Relaxed surfaces of ScMoSi (Pnma)

Miller indices refer to the conventional cell with roughly a = 7.0 Å, b = 3.5 Å, c = 8.2 Å. A slab's termination, or an adsorbate's site, needn't be the most stable one. Unless it was free, the lattice is the bulk crystal's, which may come from another functional.

A (101) slab (8 Mo, 8 Sc and 8 Si atoms), relaxed in r2SCAN:
24
Lattice="3.5141 0 0 0 10.796 0 0 0 24.2964" pbc="T T F"
Si 0.879 8.246 7.489
Sc 2.636 10.304 7.555
Sc 0.879 5.414 7.964
Mo 2.636 2.9 8.594
Si 0.879 1.095 8.889
Mo 2.636 7.539 9.139
Mo 0.879 9.461 9.882
Si 2.636 5.092 10.034
Mo 0.879 3.319 10.417
Sc 2.636 0.812 11.017
Sc 0.879 6.594 11.483
Si 2.636 8.737 11.533
Si 0.879 2.059 12.764
Sc 2.636 4.202 12.814
Sc 0.879 9.984 13.28
Mo 2.636 7.477 13.879
Si 0.879 5.704 14.263
Mo 2.636 1.335 14.415
Mo 0.879 3.257 15.157
Si 2.636 9.701 15.407
Mo 0.879 7.896 15.703
Sc 2.636 5.382 16.332
Sc 0.879 0.492 16.741
Si 2.636 2.55 16.808

A (101) slab with O added as an adsorbate (16 Mo, 1 O, 16 Sc and 16 Si atoms), relaxed in r2SCAN with the first 24 atoms held:
49
Lattice="7.0283 0 0 0 10.796 0 0 0 24.2964" pbc="T T F"
Si 0.879 8.246 6.239
Si 4.393 8.246 6.239
Sc 2.636 10.304 6.305
Sc 6.15 10.304 6.305
Sc 0.879 5.414 6.714
Sc 4.393 5.414 6.714
Mo 2.636 2.9 7.344
Mo 6.15 2.9 7.344
Si 0.879 1.095 7.639
Si 4.393 1.095 7.639
Mo 2.636 7.539 7.889
Mo 6.15 7.539 7.889
Mo 0.879 9.461 8.632
Mo 4.393 9.461 8.632
Si 2.636 5.092 8.784
Si 6.15 5.092 8.784
Mo 0.879 3.319 9.167
Mo 4.393 3.319 9.167
Sc 2.636 0.812 9.767
Sc 6.15 0.812 9.767
Sc 0.879 6.594 10.233
Sc 4.393 6.594 10.233
Si 2.636 8.737 10.283
Si 6.15 8.737 10.283
Si 0.879 2.066 11.508
Si 4.393 2.056 11.505
Sc 2.656 4.202 11.553
Sc 6.129 4.202 11.553
Sc 0.879 9.994 12.005
Sc 4.393 9.976 12.009
Mo 2.648 7.481 12.648
Mo 6.137 7.481 12.648
Si 0.878 5.703 12.922
Si 4.393 5.697 13.096
Mo 2.639 1.342 13.154
Mo 6.146 1.342 13.153
Mo 4.393 3.239 13.905
Mo 0.878 3.27 13.892
Si 2.626 9.703 14.123
Si 6.16 9.702 14.123
Mo 0.879 7.903 14.531
Mo 4.393 7.919 14.466
Sc 2.495 5.413 15.179
Sc 6.291 5.413 15.179
Sc 0.879 0.494 15.461
Sc 4.393 0.483 15.462
Si 2.635 2.556 15.547
Si 6.151 2.556 15.547
O 0.879 6.422 15.886
